Relaxed structures from a DFT study of the reaction OH* + CF3COOH → O2CCF3* + H2O (surface group's replacement) on hydroxylated β-Ga2O3(010), with 5.8 terminal OH and 5.8 bridging OH per nm²

They can include metastable forms and reference structures, such as a clean host or a free molecule. Learned potentials proposed many of the starting structures, and made any amorphous part.

A slab (C2F3Ga48H33O90), relaxed in r2SCAN+rVV10 with the first 64 atoms held:
176
Lattice="11.595 0 0 -2.9132 11.8541 0 0 0 30" pbc="T T F"
H 0.086 2.013 6
H 5.876 2.017 6.003
H 3.481 5.823 6.08
H 9.279 5.826 6.08
H 0.776 6.104 6.14
H 6.575 6.106 6.142
H 3.143 9.469 6.338
H 8.938 9.467 6.337
O 2.661 6.245 6.365
O 8.458 6.245 6.366
O -0.102 5.953 6.536
O 5.697 5.956 6.537
O 2.764 10.25 6.752
O 8.56 10.249 6.75
O -0.211 1.915 6.909
O 5.583 1.913 6.912
H -0.789 7.461 7.335
H 5.008 7.463 7.335
H 4.661 0.448 7.402
H 10.461 0.448 7.402
H -1.98 11.414 7.382
H 3.818 11.414 7.382
H 4.384 3.201 7.571
H 10.173 3.206 7.567
Ga 0.117 4.928 8.009
Ga 5.914 4.929 8.009
Ga 2.827 6.977 7.999
Ga 8.624 6.977 8
O 1.466 0.061 8.066
O 7.263 0.061 8.067
O -1.32 7.886 8.054
O 4.477 7.888 8.054
O 1.3 11.826 8.139
O 7.098 11.827 8.137
O 1.547 3.789 8.156
O 7.344 3.789 8.156
O 4.306 3.982 8.152
O 10.102 3.982 8.155
O 1.374 8.075 8.207
O 7.172 8.075 8.207
Ga 1.709 9.922 8.244
Ga 7.506 9.922 8.243
Ga 1.116 1.959 8.26
Ga 6.912 1.959 8.261
Ga 2.921 4.041 9.534
Ga 8.717 4.042 9.535
Ga 4.236 1.048 9.645
Ga 10.034 1.049 9.644
O 2.686 2.036 9.598
O 8.483 2.036 9.598
O 0.06 5.902 9.586
O 5.857 5.903 9.587
O 2.857 5.961 9.554
O 8.654 5.961 9.555
Ga -0.029 7.827 9.558
Ga 5.768 7.827 9.558
O 0.17 9.835 9.603
O 5.967 9.835 9.604
Ga -1.381 10.825 9.586
Ga 4.416 10.825 9.586
O 2.834 9.941 9.747
O 8.632 9.941 9.747
O 0.026 1.931 9.768
O 5.823 1.93 9.769
O 4.152 3.978 11.047
O 9.947 3.977 11.048
O -1.292 7.877 11.041
O 4.509 7.879 11.049
O 1.544 3.847 11.129
O 7.338 3.851 11.134
Ga -0.034 4.834 11.065
Ga 5.761 4.844 11.074
Ga 2.903 7.002 11.074
Ga 8.692 7.004 11.075
O 1.332 8.012 11.14
O 7.126 8.014 11.143
O 4.277 0.045 11.188
O 10.07 0.048 11.184
Ga 1.332 1.869 11.216
Ga 7.125 1.874 11.219
Ga 1.549 9.989 11.21
Ga 7.343 9.988 11.209
O -1.4 11.814 11.155
O 4.393 11.818 11.156
Ga 2.988 4.042 12.561
Ga 8.78 4.049 12.562
O 0.05 5.893 12.568
O 5.848 5.902 12.577
O 2.822 5.958 12.591
O 8.614 5.962 12.596
Ga -0.124 7.808 12.565
Ga 5.665 7.82 12.595
O 0.089 9.796 12.645
O 5.885 9.807 12.64
Ga 4.353 1.061 12.731
Ga 10.148 1.072 12.72
O 0.171 1.924 12.735
O 5.965 1.926 12.741
O 2.777 2.056 12.654
O 8.567 2.066 12.661
O 2.707 9.942 12.749
O 8.503 9.941 12.741
Ga -1.481 10.811 12.708
Ga 4.318 10.815 12.706
O 4.296 3.992 14.003
O 10.081 3.997 14.005
O -1.41 7.841 14.018
Ga 0.079 4.879 14.084
Ga 5.866 4.912 14.107
Ga 2.823 6.952 14.14
Ga 8.593 6.966 14.141
O 4.408 7.839 14.056
O 10.057 0.04 14.239
Ga 1.415 1.895 14.246
O 1.635 3.895 14.156
O 7.421 3.917 14.184
O 1.255 7.938 14.165
O 7.042 7.947 14.172
Ga 1.421 9.949 14.217
Ga 7.231 9.957 14.218
O 4.262 0.028 14.253
Ga 7.197 1.917 14.254
O -1.436 11.829 14.257
O 4.34 11.846 14.261
Ga 3.206 3.988 15.513
Ga 8.997 3.997 15.52
Ga -0.296 7.837 15.529
O 5.816 9.731 15.534
O 0.029 1.977 15.634
O 2.781 2.157 15.638
O 8.567 2.157 15.643
O 0.094 5.936 15.602
O 5.849 5.941 15.646
Ga 5.53 7.857 15.637
O 0.032 9.689 15.574
O 5.826 1.946 15.666
O 2.831 5.855 15.66
O 8.642 5.886 15.673
O 8.529 9.913 15.723
Ga 4.206 1.018 15.819
Ga 10.017 1.04 15.791
O 2.698 9.907 15.753
Ga -1.409 10.796 15.798
Ga 4.358 10.782 15.754
H -0.02 2.743 16.234
H 5.755 2.73 16.242
H -0.369 5.457 16.329
H 3.351 6.418 16.334
H 5.404 5.421 16.36
H 9.134 6.396 16.375
H 8 10.325 16.443
H 2.162 10.385 16.444
H 3.491 8.357 16.83
O 4.521 4.021 16.884
O 10.311 4.033 16.879
O 4.144 7.649 16.913
O -1.33 7.514 17.028
O 10.242 0.03 17.277
O 6.854 7.91 17.328
O 1.536 11.812 17.272
O -1.217 11.522 17.433
H -1.644 8.292 17.497
O 4.574 11.202 17.527
H 0.888 0.104 17.731
H 0.66 11.64 17.665
H 6.474 11.768 17.718
H 4.206 3.982 17.79
H 10.002 4.093 17.787
H 3.757 11.526 17.929
H 5.368 9.923 18.143
C 6.739 8.471 18.404
O 5.968 9.425 18.801
F 8.089 6.778 19.373
F 8.818 8.822 19.43
C 7.719 8.048 19.525
F 7.205 8.199 20.742

A slab (C2F3Ga48H33O90), relaxed in r2SCAN+rVV10 with the first 64 atoms held:
176
Lattice="11.595 0 0 -2.9132 11.8541 0 0 0 30" pbc="T T F"
H 0.086 2.013 6
H 5.876 2.017 6.003
H 3.481 5.823 6.08
H 9.279 5.826 6.08
H 0.776 6.104 6.14
H 6.575 6.106 6.142
H 3.143 9.469 6.338
H 8.938 9.467 6.337
O 2.661 6.245 6.365
O 8.458 6.245 6.366
O -0.102 5.953 6.536
O 5.697 5.956 6.537
O 2.764 10.25 6.752
O 8.56 10.249 6.75
O -0.211 1.915 6.909
O 5.583 1.913 6.912
H -0.789 7.461 7.335
H 5.008 7.463 7.335
H 4.661 0.448 7.402
H 10.461 0.448 7.402
H -1.98 11.414 7.382
H 3.818 11.414 7.382
H 4.384 3.201 7.571
H 10.173 3.206 7.567
Ga 0.117 4.928 8.009
Ga 5.914 4.929 8.009
Ga 2.827 6.977 7.999
Ga 8.624 6.977 8
O 1.466 0.061 8.066
O 7.263 0.061 8.067
O -1.32 7.886 8.054
O 4.477 7.888 8.054
O 1.3 11.826 8.139
O 7.098 11.827 8.137
O 1.547 3.789 8.156
O 7.344 3.789 8.156
O 4.306 3.982 8.152
O 10.102 3.982 8.155
O 1.374 8.075 8.207
O 7.172 8.075 8.207
Ga 1.709 9.922 8.244
Ga 7.506 9.922 8.243
Ga 1.116 1.959 8.26
Ga 6.912 1.959 8.261
Ga 2.921 4.041 9.534
Ga 8.717 4.042 9.535
Ga 4.236 1.048 9.645
Ga 10.034 1.049 9.644
O 2.686 2.036 9.598
O 8.483 2.036 9.598
O 0.06 5.902 9.586
O 5.857 5.903 9.587
O 2.857 5.961 9.554
O 8.654 5.961 9.555
Ga -0.029 7.827 9.558
Ga 5.768 7.827 9.558
O 0.17 9.835 9.603
O 5.967 9.835 9.604
Ga -1.381 10.825 9.586
Ga 4.416 10.825 9.586
O 2.834 9.941 9.747
O 8.632 9.941 9.747
O 0.026 1.931 9.768
O 5.823 1.93 9.769
O 4.149 3.979 11.046
O 9.946 3.979 11.049
O -1.293 7.878 11.041
O 4.502 7.882 11.04
O 1.542 3.848 11.134
O 7.338 3.847 11.133
Ga -0.037 4.837 11.068
Ga 5.762 4.836 11.065
Ga 2.895 7.001 11.072
Ga 8.695 7.001 11.075
O 1.33 8.013 11.138
O 7.128 8.014 11.139
O 4.276 0.048 11.19
O 10.074 0.049 11.188
Ga 1.331 1.868 11.22
Ga 7.127 1.869 11.221
Ga 1.55 9.992 11.214
Ga 7.348 9.993 11.211
O -1.402 11.813 11.157
O 4.397 11.814 11.157
Ga 2.982 4.041 12.56
Ga 8.783 4.04 12.568
O 0.051 5.899 12.569
O 5.842 5.905 12.563
O 2.819 5.962 12.595
O 8.609 5.958 12.593
Ga -0.126 7.817 12.566
Ga 5.671 7.82 12.558
O 0.093 9.798 12.647
O 5.89 9.796 12.647
Ga 4.355 1.063 12.737
Ga 10.153 1.068 12.731
O 0.174 1.926 12.744
O 5.971 1.924 12.745
O 2.776 2.058 12.659
O 8.574 2.06 12.656
O 2.711 9.936 12.746
O 8.507 9.939 12.743
Ga -1.475 10.812 12.713
Ga 4.322 10.812 12.712
O 4.286 4.007 13.995
O 10.084 4.014 14.01
O -1.415 7.841 14.019
O 4.387 7.849 14.036
Ga 0.08 4.892 14.091
Ga 5.879 4.882 14.072
Ga 8.605 6.941 14.146
Ga 2.799 6.967 14.133
O 10.066 0.036 14.249
O 1.639 3.911 14.178
O 7.435 3.908 14.17
O 1.245 7.945 14.156
O 7.053 7.939 14.164
Ga 1.445 9.955 14.233
Ga 7.253 9.969 14.229
O 4.273 0.027 14.256
Ga 1.41 1.889 14.262
Ga 7.213 1.898 14.26
O -1.433 11.822 14.264
O 4.363 11.829 14.261
Ga 3.206 3.977 15.511
Ga 9.012 3.992 15.541
Ga -0.307 7.848 15.537
Ga 5.549 7.85 15.501
O 0.027 1.964 15.646
O 5.824 1.964 15.644
O 2.788 2.151 15.629
O 8.587 2.162 15.629
O 5.87 5.945 15.592
O 0.115 5.959 15.606
O 0.043 9.689 15.583
O 5.844 9.701 15.567
O 2.853 5.895 15.677
O 8.64 5.882 15.69
O 2.752 9.866 15.737
O 8.539 9.894 15.74
Ga 4.218 1.016 15.828
Ga 10.013 1.022 15.822
Ga -1.402 10.797 15.813
Ga 4.393 10.8 15.8
H -0.038 2.745 16.229
H 5.8 2.725 16.252
H 5.404 5.409 16.288
H -0.34 5.458 16.328
H 3.363 6.34 16.385
H 9.163 6.395 16.378
H 2.22 10.285 16.458
H 8.006 10.316 16.458
O 4.526 4.067 16.844
O 10.374 4.044 16.852
O -1.37 7.506 17.018
O 4.63 7.608 17.144
O 1.542 11.821 17.275
O 7.319 11.828 17.274
O -1.22 11.532 17.44
H -1.75 8.272 17.457
H 4.246 8.417 17.501
O 4.56 11.484 17.453
H 0.877 0.097 17.74
H 0.674 11.672 17.69
H 6.446 11.677 17.68
H 6.658 0.053 17.751
H 4.282 4.136 17.775
H 10.08 4.12 17.764
F 7.488 3.784 17.987
H 5.65 7.029 18.096
O 6.496 6.556 18.467
C 7.423 4.503 19.148
C 6.192 5.433 19.053
F 8.585 5.159 19.262
O 5.111 5.043 19.422
F 7.319 3.642 20.146

A slab (C2F3Ga48H33O90), relaxed in r2SCAN+rVV10 with the first 64 atoms held:
176
Lattice="11.595 0 0 -2.9132 11.8541 0 0 0 30" pbc="T T F"
H 0.086 2.013 6
H 5.876 2.017 6.003
H 3.481 5.823 6.08
H 9.279 5.826 6.08
H 0.776 6.104 6.14
H 6.575 6.106 6.142
H 3.143 9.469 6.338
H 8.938 9.467 6.337
O 2.661 6.245 6.365
O 8.458 6.245 6.366
O -0.102 5.953 6.536
O 5.697 5.956 6.537
O 2.764 10.25 6.752
O 8.56 10.249 6.75
O -0.211 1.915 6.909
O 5.583 1.913 6.912
H -0.789 7.461 7.335
H 5.008 7.463 7.335
H 4.661 0.448 7.402
H 10.461 0.448 7.402
H -1.98 11.414 7.382
H 3.818 11.414 7.382
H 4.384 3.201 7.571
H 10.173 3.206 7.567
Ga 0.117 4.928 8.009
Ga 5.914 4.929 8.009
Ga 2.827 6.977 7.999
Ga 8.624 6.977 8
O 1.466 0.061 8.066
O 7.263 0.061 8.067
O -1.32 7.886 8.054
O 4.477 7.888 8.054
O 1.3 11.826 8.139
O 7.098 11.827 8.137
O 1.547 3.789 8.156
O 7.344 3.789 8.156
O 4.306 3.982 8.152
O 10.102 3.982 8.155
O 1.374 8.075 8.207
O 7.172 8.075 8.207
Ga 1.709 9.922 8.244
Ga 7.506 9.922 8.243
Ga 1.116 1.959 8.26
Ga 6.912 1.959 8.261
Ga 2.921 4.041 9.534
Ga 8.717 4.042 9.535
Ga 4.236 1.048 9.645
Ga 10.034 1.049 9.644
O 2.686 2.036 9.598
O 8.483 2.036 9.598
O 0.06 5.902 9.586
O 5.857 5.903 9.587
O 2.857 5.961 9.554
O 8.654 5.961 9.555
Ga -0.029 7.827 9.558
Ga 5.768 7.827 9.558
O 0.17 9.835 9.603
O 5.967 9.835 9.604
Ga -1.381 10.825 9.586
Ga 4.416 10.825 9.586
O 2.834 9.941 9.747
O 8.632 9.941 9.747
O 0.026 1.931 9.768
O 5.823 1.93 9.769
O 4.15 3.979 11.047
O 9.945 3.977 11.048
O -1.294 7.878 11.04
O 4.506 7.883 11.043
O 1.543 3.848 11.13
O 7.338 3.846 11.135
Ga -0.036 4.834 11.066
Ga 5.762 4.839 11.068
Ga 2.899 7.003 11.074
Ga 8.694 7.001 11.077
O 1.329 8.013 11.136
O 7.127 8.017 11.144
O 4.275 0.047 11.187
O 10.072 0.047 11.188
Ga 1.332 1.868 11.217
Ga 7.129 1.869 11.22
Ga 1.547 9.991 11.207
Ga 7.348 9.992 11.215
O -1.401 11.813 11.156
O 4.398 11.814 11.156
Ga 2.983 4.047 12.561
Ga 8.783 4.042 12.565
O 0.047 5.895 12.566
O 5.848 5.904 12.567
O 2.823 5.966 12.596
O 8.608 5.961 12.597
Ga -0.126 7.81 12.565
Ga 5.668 7.821 12.573
O 0.088 9.799 12.644
Ga 4.354 1.063 12.732
Ga 10.154 1.059 12.735
O 0.174 1.919 12.737
O 5.973 1.914 12.743
O 2.778 2.058 12.654
O 8.576 2.054 12.662
O 5.888 9.803 12.661
O 2.706 9.941 12.739
O 8.502 9.947 12.749
Ga -1.48 10.815 12.713
Ga 4.318 10.812 12.707
O 4.296 3.999 13.994
O 10.087 4.006 14.005
O -1.416 7.843 14.018
O 4.391 7.851 14.034
Ga 0.084 4.886 14.086
Ga 5.883 4.883 14.079
Ga 2.805 6.962 14.146
Ga 8.594 6.958 14.144
O 1.239 7.934 14.149
Ga 1.419 1.899 14.248
O 1.646 3.914 14.156
O 7.44 3.901 14.167
O 7.043 7.956 14.175
Ga 1.427 9.951 14.212
Ga 7.246 9.96 14.244
O 4.263 0.028 14.253
O 10.063 0.035 14.266
Ga 7.209 1.898 14.259
O -1.433 11.828 14.263
O 4.362 11.824 14.268
Ga 3.221 3.998 15.514
Ga 9.009 3.997 15.524
Ga -0.302 7.842 15.531
Ga 5.51 7.84 15.55
O 0.017 2.009 15.603
O 5.819 1.963 15.637
O 2.781 2.17 15.629
O 8.573 2.161 15.65
O 0.108 5.944 15.608
O 5.925 5.94 15.591
O 0.049 9.686 15.582
O 5.843 9.702 15.629
O 2.858 5.883 15.677
O 8.656 5.888 15.679
O 2.737 9.849 15.695
O 8.555 9.877 15.734
Ga 4.204 1.028 15.814
Ga 10.018 1.048 15.818
Ga -1.394 10.798 15.809
Ga 4.371 10.769 15.777
H 5.763 2.737 16.229
H 0.003 2.751 16.232
H -0.351 5.459 16.334
H 5.471 5.468 16.327
H 3.373 6.394 16.374
H 9.189 6.4 16.362
H 2.199 10.192 16.44
H 8.033 10.284 16.465
O 4.546 4.029 16.862
O 10.32 4.039 16.883
O -1.359 7.499 17.016
O 4.427 7.468 16.994
O 10.379 0 17.235
O 4.462 0.017 17.291
H -1.77 8.26 17.437
O 4.318 11.542 17.448
O -1.191 11.556 17.423
H 6.322 0.004 17.627
H 0.887 0.089 17.718
H 4.357 8.134 17.687
H 0.683 11.713 17.71
H 4.25 4.062 17.775
H 10.01 4.102 17.791
H 6.868 11.839 17.994
F 7.328 8.009 18.292
H 4.625 10.556 18.32
O 4.926 9.62 18.809
C 6.108 9.722 19.342
C 6.789 8.341 19.498
O 6.708 10.73 19.631
F 5.937 7.372 19.838
F 7.776 8.371 20.384

A slab (C2F3Ga48H33O90), relaxed in r2SCAN+rVV10 with the first 64 atoms held:
176
Lattice="11.595 0 0 -2.9132 11.8541 0 0 0 30" pbc="T T F"
H 0.086 2.013 6
H 5.876 2.017 6.003
H 3.481 5.823 6.08
H 9.279 5.826 6.08
H 0.776 6.104 6.14
H 6.575 6.106 6.142
H 3.143 9.469 6.338
H 8.938 9.467 6.337
O 2.661 6.245 6.366
O 8.458 6.245 6.366
O -0.102 5.953 6.536
O 5.697 5.956 6.538
O 8.56 10.249 6.75
O 2.764 10.25 6.752
O -0.211 1.915 6.909
O 5.583 1.913 6.912
H -0.789 7.461 7.334
H 5.008 7.463 7.335
H 4.661 0.448 7.402
H 10.461 0.448 7.402
H -1.98 11.414 7.382
H 3.818 11.414 7.382
H 4.384 3.201 7.571
H 10.173 3.206 7.567
Ga 0.117 4.928 8.009
Ga 5.914 4.929 8.009
Ga 2.827 6.977 7.999
Ga 8.624 6.977 8
O 1.466 0.061 8.066
O 7.262 0.062 8.067
O -1.32 7.886 8.054
O 4.476 7.888 8.054
O 1.3 11.826 8.138
O 7.098 11.827 8.137
O 1.547 3.789 8.156
O 7.344 3.789 8.156
O 4.306 3.982 8.152
O 10.102 3.982 8.155
O 1.374 8.075 8.206
O 7.172 8.075 8.206
Ga 1.709 9.922 8.244
Ga 7.506 9.922 8.244
Ga 1.116 1.959 8.26
Ga 6.912 1.959 8.261
Ga 2.921 4.041 9.534
Ga 8.717 4.042 9.535
Ga 4.236 1.048 9.644
Ga 10.034 1.049 9.644
O 2.686 2.036 9.598
O 8.483 2.036 9.598
O 0.06 5.902 9.586
O 5.857 5.903 9.587
O 2.857 5.961 9.554
O 8.654 5.961 9.554
Ga -0.03 7.827 9.558
Ga 5.768 7.827 9.558
O 0.17 9.834 9.603
O 5.967 9.835 9.604
Ga -1.381 10.825 9.586
Ga 4.416 10.825 9.586
O 2.834 9.941 9.747
O 8.632 9.941 9.747
O 0.026 1.931 9.768
O 5.823 1.93 9.769
O 9.948 3.981 11.049
O -1.291 7.887 11.041
O 4.508 7.877 11.044
O 7.34 3.848 11.131
O 1.541 3.851 11.133
O 4.149 3.982 11.052
Ga -0.035 4.842 11.072
Ga 5.762 4.841 11.075
Ga 2.898 7.005 11.069
Ga 8.699 7.003 11.073
O 1.33 8.018 11.141
O 7.129 8.008 11.138
O 4.275 0.048 11.189
O 10.074 0.044 11.186
Ga 1.33 1.873 11.218
Ga 7.128 1.869 11.214
Ga 1.547 9.992 11.212
Ga 7.347 9.987 11.213
O -1.402 11.817 11.154
O 4.395 11.812 11.155
O 8.577 2.054 12.649
Ga 8.783 4.048 12.564
Ga 2.982 4.05 12.57
O 0.043 5.91 12.571
O 5.849 5.886 12.589
O 2.812 5.968 12.588
O 8.622 5.966 12.593
Ga -0.128 7.827 12.569
Ga 5.679 7.802 12.57
O 5.896 9.788 12.645
Ga 4.35 1.067 12.728
Ga 10.155 1.056 12.731
O 0.172 1.923 12.739
O 5.967 1.926 12.739
O 2.775 2.063 12.652
O 0.091 9.812 12.653
O 8.506 9.934 12.744
Ga -1.484 10.817 12.708
Ga 4.327 10.795 12.701
O 2.702 9.947 12.751
O 4.274 4.008 14.02
O 10.084 4.004 14.007
O 4.391 7.849 14.02
O -1.413 7.861 14.028
Ga 0.07 4.898 14.09
Ga 5.876 4.862 14.111
Ga 2.798 6.979 14.122
Ga 8.605 6.954 14.144
Ga 7.234 1.885 14.222
O 1.629 3.926 14.162
O 7.449 3.905 14.158
O 7.045 7.932 14.17
O 1.241 7.963 14.161
Ga 7.245 9.946 14.235
Ga 1.442 9.975 14.234
O 4.377 11.816 14.24
O 10.071 0.022 14.25
O 4.273 0.054 14.273
Ga 1.411 1.909 14.25
O -1.432 11.832 14.258
Ga 3.186 4.029 15.539
Ga 8.995 3.98 15.525
Ga 5.503 7.832 15.537
Ga -0.294 7.857 15.537
O 0.028 1.98 15.637
O 5.856 2.006 15.613
O 8.586 2.137 15.62
O 2.775 2.186 15.605
O 5.881 5.921 15.631
O 0.089 5.955 15.613
O 0.069 9.71 15.607
O 5.845 9.682 15.587
O 2.821 5.935 15.662
O 8.65 5.882 15.677
O 2.771 9.916 15.735
O 8.55 9.884 15.736
Ga 10.03 1.016 15.818
Ga 4.236 1.112 15.789
Ga -1.403 10.795 15.791
Ga 4.427 10.826 15.8
H -0.046 2.761 16.218
H -0.367 5.476 16.344
H 3.352 6.433 16.348
H 5.405 5.441 16.353
H 9.168 6.383 16.37
H 6.234 2.263 16.48
H 2.247 10.175 16.512
H 8.027 10.325 16.452
O 10.309 4.03 16.876
O 4.35 4.115 16.992
O -1.347 7.533 17.026
O 4.449 7.521 17.03
O 7.398 11.832 17.27
O 4.286 0.254 17.409
O -1.211 11.522 17.429
O 4.662 11.555 17.423
H -1.711 8.308 17.461
H 4.149 8.299 17.507
H 3.34 0.032 17.623
H 7.205 0.581 17.575
H 6.517 11.627 17.641
H 0.902 0.117 17.728
H 9.99 3.975 17.781
H 3.95 4.444 17.804
O 6.784 2.416 18.113
H 4.69 1.1 18.416
C 5.929 2.55 18.981
O 4.892 1.833 19.2
F 7.116 4.473 19.724
C 6.057 3.711 19.995
F 4.962 4.491 19.955
F 6.183 3.24 21.24

A slab (C2F3Ga48H31O89), relaxed in r2SCAN+rVV10 with the first 64 atoms held:
173
Lattice="11.595 0 0 -2.9132 11.8541 0 0 0 30" pbc="T T F"
H 0.086 2.013 6
H 5.876 2.017 6.003
H 3.481 5.823 6.08
H 9.279 5.826 6.08
H 0.776 6.104 6.14
H 6.575 6.106 6.142
H 3.143 9.469 6.338
H 8.938 9.467 6.337
O 2.661 6.245 6.365
O 8.458 6.245 6.366
O -0.102 5.953 6.536
O 5.697 5.956 6.537
O 2.764 10.25 6.752
O 8.56 10.249 6.75
O -0.211 1.915 6.909
O 5.583 1.913 6.912
H -0.789 7.461 7.335
H 5.008 7.463 7.335
H 4.661 0.448 7.402
H 10.461 0.448 7.402
H -1.98 11.414 7.382
H 3.818 11.414 7.382
H 4.384 3.201 7.571
H 10.173 3.206 7.567
Ga 0.117 4.928 8.009
Ga 5.914 4.929 8.009
Ga 2.827 6.977 7.999
Ga 8.624 6.977 8
O 1.466 0.061 8.066
O 7.263 0.061 8.067
O -1.32 7.886 8.054
O 4.477 7.888 8.054
O 1.3 11.826 8.139
O 7.098 11.827 8.137
O 1.547 3.789 8.156
O 7.344 3.789 8.156
O 4.306 3.982 8.152
O 10.102 3.982 8.155
O 1.374 8.075 8.207
O 7.172 8.075 8.207
Ga 1.709 9.922 8.244
Ga 7.506 9.922 8.243
Ga 1.116 1.959 8.26
Ga 6.912 1.959 8.261
Ga 2.921 4.041 9.534
Ga 8.717 4.042 9.535
Ga 4.236 1.048 9.645
Ga 10.034 1.049 9.644
O 2.686 2.036 9.598
O 8.483 2.036 9.598
O 0.06 5.902 9.586
O 5.857 5.903 9.587
O 2.857 5.961 9.554
O 8.654 5.961 9.555
Ga -0.029 7.827 9.558
Ga 5.768 7.827 9.558
O 0.17 9.835 9.603
O 5.967 9.835 9.604
Ga -1.381 10.825 9.586
Ga 4.416 10.825 9.586
O 2.834 9.941 9.747
O 8.632 9.941 9.747
O 0.026 1.931 9.768
O 5.823 1.93 9.769
O 9.948 3.975 11.047
O -1.289 7.881 11.04
O 1.545 3.853 11.137
O 7.336 3.851 11.128
O 4.148 3.988 11.054
Ga -0.037 4.837 11.07
Ga 5.762 4.848 11.08
Ga 2.898 6.996 11.076
Ga 8.697 7.008 11.068
O 4.507 7.874 11.052
O 1.331 8.009 11.135
O 7.127 8.01 11.141
O 4.278 0.045 11.187
O 10.071 0.049 11.186
Ga 1.33 1.872 11.22
Ga 7.124 1.872 11.216
Ga 1.55 9.988 11.209
Ga 7.345 9.991 11.21
O -1.401 11.816 11.155
O 4.392 11.817 11.152
O 8.568 2.062 12.649
Ga 2.985 4.049 12.572
Ga 8.776 4.047 12.559
O 0.054 5.895 12.573
O 5.842 5.895 12.596
O 2.831 5.975 12.611
O 8.615 5.96 12.581
Ga -0.118 7.812 12.565
Ga 5.671 7.813 12.58
O 0.09 9.804 12.642
O 5.893 9.794 12.639
Ga 4.345 1.065 12.726
Ga 10.152 1.076 12.723
O 0.175 1.927 12.743
O 5.956 1.936 12.742
O 2.772 2.06 12.655
O 2.711 9.919 12.739
O 8.503 9.946 12.743
Ga -1.479 10.815 12.711
Ga 4.32 10.801 12.697
O 4.274 3.978 14.02
O 10.08 4.012 14.004
O -1.412 7.848 14.008
Ga 0.078 4.893 14.099
Ga 5.855 4.871 14.118
Ga 8.614 6.943 14.129
Ga 2.827 7.019 14.132
O 4.437 7.852 14.088
O 1.238 7.951 14.149
O 4.274 0.028 14.244
O 10.07 0.052 14.245
Ga 7.206 1.895 14.229
O 1.626 3.897 14.188
O 7.426 3.909 14.154
O 7.069 7.943 14.163
Ga 1.424 9.954 14.216
Ga 7.241 9.988 14.222
O 4.364 11.824 14.231
Ga 1.418 1.888 14.261
O -1.432 11.824 14.265
Ga 3.177 3.989 15.536
Ga 8.983 3.995 15.511
Ga -0.327 7.854 15.538
O 5.83 9.729 15.55
O 2.819 2.143 15.624
O 8.569 2.16 15.619
O 2.795 5.908 15.626
O 5.795 5.908 15.65
O 0.078 5.96 15.617
Ga 5.667 7.841 15.551
O 0.033 9.694 15.587
O 0.033 1.959 15.655
O 5.885 1.965 15.73
O 8.609 5.881 15.667
O 2.732 9.849 15.705
O 8.534 9.899 15.727
Ga 4.25 1.014 15.814
Ga 10.007 1.033 15.815
Ga -1.411 10.806 15.818
Ga 4.362 10.78 15.77
H -0.025 2.739 16.237
H -0.39 5.471 16.336
H 6.449 1.612 16.449
H 5.291 5.406 16.351
H 3.161 6.304 16.432
H 9.125 6.402 16.359
H 2.195 10.19 16.452
H 7.992 10.249 16.47
O 10.306 4.039 16.861
O 4.198 4.337 17.046
O -1.425 7.509 16.994
O 4.433 7.788 17.207
O 4.429 0 17.299
O 10.181 0.009 17.289
O 4.378 11.797 17.274
H -1.869 8.262 17.393
O -1.238 11.539 17.447
H 4.531 3.569 17.517
O 6.612 7.844 17.507
H 0.864 0.115 17.743
H 0.63 11.715 17.684
H 6.398 11.741 17.699
H 10.011 4.065 17.775
H 3.541 11.693 17.751
C 5.456 7.819 17.96
C 5.202 7.825 19.476
F 4.626 6.67 19.84
F 4.375 8.826 19.801
F 6.331 7.969 20.164
